Relaxed structures from a DFT study of SiI2 adsorbed on Si-terminated ZrSi2(021) (axes c < a < b)

They can include metastable forms and reference structures, such as a clean host or a free molecule. Learned potentials proposed many of the starting structures, and made any amorphous part.

A slab (I2Si37Zr18), relaxed in rev-vdW-DF2 with the first 30 atoms held:
57
Lattice="9.9472 0 0 -3.7619 9.2084 0 0 0 25" pbc="T T F"
Si 2.498 0.55 6
Si 4.559 3.619 6
Si 6.621 6.689 6
Si 7.399 1.712 6.352
Si -0.487 4.781 6.352
Si 1.575 7.851 6.352
Zr 9.669 0.187 7.045
Zr 1.783 3.256 7.045
Zr 3.845 6.326 7.045
Zr 4.782 1.242 7.301
Zr 6.844 4.311 7.301
Zr -1.041 7.381 7.301
Si -0.833 2.787 7.994
Si 1.229 5.856 7.994
Si 3.291 8.926 7.994
Si 2.007 0.879 8.345
Si 4.068 3.949 8.345
Si 6.13 7.018 8.345
Si 5.917 2.707 9.291
Si -1.969 5.777 9.291
Si 0.093 8.846 9.291
Si 8.756 0.8 9.642
Si 0.871 3.869 9.642
Si 2.932 6.939 9.642
Zr 3.141 2.345 10.335
Zr 5.202 5.414 10.335
Zr -2.683 8.484 10.335
Zr 6.14 0.33 10.591
Zr 8.202 3.4 10.591
Zr 0.316 6.469 10.591
Si 0.523 1.877 11.306
Si 2.571 4.946 11.279
Si 4.622 8.016 11.264
Si 7.443 6.114 11.647
Si 3.345 0.006 11.666
Si 5.392 3.049 11.673
Si 7.234 1.826 12.579
Si -0.673 4.902 12.587
Si 1.381 7.986 12.637
Si 4.307 6.056 12.937
Si 2.285 2.969 13.026
Si -3.601 9.049 12.976
Zr 6.604 4.479 13.642
Zr -1.283 7.532 13.591
Zr 4.57 1.429 13.693
Zr 1.663 5.567 13.842
Zr -0.411 2.516 13.88
Zr 3.718 8.639 13.888
Si 1.729 0.949 14.451
Si 3.929 4.2 14.506
Si 5.905 7.115 14.526
Si 7.046 1.977 14.911
Si -0.862 5.065 14.928
Si 1.187 8.031 15.021
Si -0.896 8.786 16.078
I 4.021 1.81 16.8
I -1.707 7.811 18.242

A slab (I2Si37Zr18), relaxed in rev-vdW-DF2 with the first 30 atoms held:
57
Lattice="9.9472 0 0 -3.7619 9.2084 0 0 0 25" pbc="T T F"
Si 2.498 0.55 6
Si 4.559 3.619 6
Si 6.621 6.689 6
Si 7.399 1.712 6.352
Si -0.487 4.781 6.352
Si 1.575 7.851 6.352
Zr 9.669 0.187 7.045
Zr 1.783 3.256 7.045
Zr 3.845 6.326 7.045
Zr 4.782 1.242 7.301
Zr 6.844 4.311 7.301
Zr -1.041 7.381 7.301
Si -0.833 2.787 7.994
Si 1.229 5.856 7.994
Si 3.291 8.926 7.994
Si 2.007 0.879 8.345
Si 4.068 3.949 8.345
Si 6.13 7.018 8.345
Si 5.917 2.707 9.291
Si -1.969 5.777 9.291
Si 0.093 8.846 9.291
Si 8.756 0.8 9.642
Si 0.871 3.869 9.642
Si 2.932 6.939 9.642
Zr 3.141 2.345 10.335
Zr 5.202 5.414 10.335
Zr -2.683 8.484 10.335
Zr 6.14 0.33 10.591
Zr 8.202 3.4 10.591
Zr 0.316 6.469 10.591
Si 0.503 1.877 11.294
Si 2.569 4.956 11.305
Si 4.637 8.024 11.279
Si 5.416 3.036 11.64
Si -2.454 6.121 11.652
Si -0.418 9.173 11.658
Si 7.237 1.811 12.575
Si -0.623 4.899 12.6
Si 1.416 7.938 12.572
Si 4.316 6.01 12.93
Si 2.206 2.901 13.017
Si -3.569 9.117 13.01
Zr 4.554 1.374 13.619
Zr 6.664 4.436 13.579
Zr -1.265 7.532 13.681
Zr 3.71 8.632 13.821
Zr -0.412 2.493 13.886
Zr 1.694 5.576 13.957
Si 4.021 4.001 14.358
Si 5.915 7.041 14.536
Si 1.8 0.993 14.572
Si 7.005 1.954 14.914
Si -0.869 5.034 14.94
Si 1.203 8.144 14.893
Si 4.761 5.501 16.011
I 2.389 5.714 17.145
I 6.227 4.729 17.893

A slab (I2Si37Zr18), relaxed in rev-vdW-DF2 with the first 30 atoms held:
57
Lattice="9.9472 0 0 -3.7619 9.2084 0 0 0 25" pbc="T T F"
Si 2.498 0.55 6
Si 4.559 3.619 6
Si 6.621 6.689 6
Si 7.399 1.712 6.352
Si -0.487 4.781 6.352
Si 1.575 7.851 6.352
Zr 9.669 0.187 7.045
Zr 1.783 3.256 7.045
Zr 3.845 6.326 7.045
Zr 4.782 1.242 7.301
Zr 6.844 4.311 7.301
Zr -1.041 7.381 7.301
Si -0.833 2.787 7.994
Si 1.229 5.856 7.994
Si 3.291 8.926 7.994
Si 2.007 0.879 8.345
Si 4.068 3.949 8.345
Si 6.13 7.018 8.345
Si 5.917 2.707 9.291
Si -1.969 5.777 9.291
Si 0.093 8.846 9.291
Si 8.756 0.8 9.642
Si 0.871 3.869 9.642
Si 2.932 6.939 9.642
Zr 3.141 2.345 10.335
Zr 5.202 5.414 10.335
Zr -2.683 8.484 10.335
Zr 6.14 0.33 10.591
Zr 8.202 3.4 10.591
Zr 0.316 6.469 10.591
Si 0.513 1.897 11.253
Si 2.564 4.949 11.273
Si 4.624 8.024 11.264
Si -0.38 9.178 11.643
Si 5.409 3.038 11.655
Si -2.454 6.097 11.65
Si 7.238 1.804 12.581
Si -0.632 4.883 12.588
Si 1.448 7.949 12.58
Si 4.276 5.943 13.01
Si -3.535 9.132 12.968
Si 2.286 2.922 13.053
Zr 4.602 1.373 13.644
Zr 6.638 4.41 13.642
Zr -1.19 7.497 13.619
Zr -0.41 2.504 13.823
Zr 3.765 8.629 13.846
Zr 1.679 5.545 13.865
Si 6.091 7.048 14.232
Si 1.946 0.886 14.484
Si 3.9 4.055 14.579
Si 7.026 1.964 14.918
Si -0.854 5.017 14.935
Si 1.232 8.091 14.916
Si 0.419 1.482 16.188
I 5.205 8.134 16.535
I 1.553 1.721 18.379

A slab (I2Si37Zr18), relaxed in rev-vdW-DF2 with the first 30 atoms held:
57
Lattice="9.9472 0 0 -3.7619 9.2084 0 0 0 25" pbc="T T F"
Si 2.498 0.55 6
Si 4.559 3.619 6
Si 6.621 6.689 6
Si 7.399 1.712 6.352
Si -0.487 4.781 6.352
Si 1.575 7.851 6.352
Zr 9.669 0.187 7.045
Zr 1.783 3.256 7.045
Zr 3.845 6.326 7.045
Zr 4.782 1.242 7.301
Zr 6.844 4.311 7.301
Zr -1.041 7.381 7.301
Si -0.833 2.787 7.994
Si 1.229 5.856 7.994
Si 3.291 8.926 7.994
Si 2.007 0.879 8.345
Si 4.068 3.949 8.345
Si 6.13 7.018 8.345
Si 5.917 2.707 9.291
Si -1.969 5.777 9.291
Si 0.093 8.846 9.291
Si 8.756 0.8 9.642
Si 0.871 3.869 9.642
Si 2.932 6.939 9.642
Zr 3.141 2.345 10.335
Zr 5.202 5.414 10.335
Zr -2.683 8.484 10.335
Zr 6.14 0.33 10.591
Zr 8.202 3.4 10.591
Zr 0.316 6.469 10.591
Si 0.511 1.885 11.274
Si 2.572 4.953 11.274
Si 4.633 8.024 11.287
Si 5.413 3.042 11.663
Si -2.481 6.121 11.666
Si -0.407 9.185 11.663
Si 7.246 1.829 12.58
Si -0.652 4.892 12.565
Si 1.409 7.948 12.58
Si 2.258 2.938 12.922
Si 4.326 6.051 13.011
Si -3.604 9.054 13.011
Zr 4.606 1.36 13.658
Zr 6.622 4.463 13.663
Zr -1.265 7.529 13.664
Zr -0.384 2.517 13.824
Zr 1.648 5.542 13.824
Zr 3.724 8.635 13.88
Si 1.903 1.019 14.465
Si 3.901 3.992 14.464
Si 5.941 7.145 14.561
Si 7.071 1.968 14.924
Si -0.853 5.027 14.896
Si 1.215 8.057 14.924
Si 2.727 2.625 16.04
I 4.544 1.388 17.363
I 1.302 3.583 17.887

A slab (I2Si37Zr18), relaxed in rev-vdW-DF2 with the first 30 atoms held:
57
Lattice="9.9472 0 0 -3.7619 9.2084 0 0 0 25" pbc="T T F"
Si 2.498 0.55 6
Si 4.559 3.619 6
Si 6.621 6.689 6
Si 7.399 1.712 6.352
Si -0.487 4.781 6.352
Si 1.575 7.851 6.352
Zr 9.669 0.187 7.045
Zr 1.783 3.256 7.045
Zr 3.845 6.326 7.045
Zr 4.782 1.242 7.301
Zr 6.844 4.311 7.301
Zr -1.041 7.381 7.301
Si -0.833 2.787 7.994
Si 1.229 5.856 7.994
Si 3.291 8.926 7.994
Si 2.007 0.879 8.345
Si 4.068 3.949 8.345
Si 6.13 7.018 8.345
Si 5.917 2.707 9.291
Si -1.969 5.777 9.291
Si 0.093 8.846 9.291
Si 8.756 0.8 9.642
Si 0.871 3.869 9.642
Si 2.932 6.939 9.642
Zr 3.141 2.345 10.335
Zr 5.202 5.414 10.335
Zr -2.683 8.484 10.335
Zr 6.14 0.33 10.591
Zr 8.202 3.4 10.591
Zr 0.316 6.469 10.591
Si 0.518 1.888 11.279
Si 2.584 4.944 11.306
Si 4.636 8.036 11.264
Si -2.484 6.144 11.647
Si 5.383 3.041 11.666
Si -0.422 9.202 11.674
Si 7.201 1.84 12.636
Si -0.669 4.907 12.587
Si 1.407 7.96 12.579
Si -3.614 9.069 12.937
Si 2.24 2.901 13.025
Si 4.332 6.049 12.976
Zr 6.613 4.476 13.592
Zr -1.287 7.539 13.642
Zr 4.53 1.368 13.695
Zr -0.4 2.494 13.842
Zr 1.639 5.568 13.88
Zr 3.719 8.637 13.888
Si 1.721 0.913 14.506
Si 3.899 4.178 14.452
Si 5.957 7.188 14.525
Si -0.89 5.021 14.928
Si 1.198 8.078 14.911
Si 7.085 2.003 15.019
Si 5.598 3.646 16.08
I 3.973 1.732 16.805
I 6.206 4.758 18.245
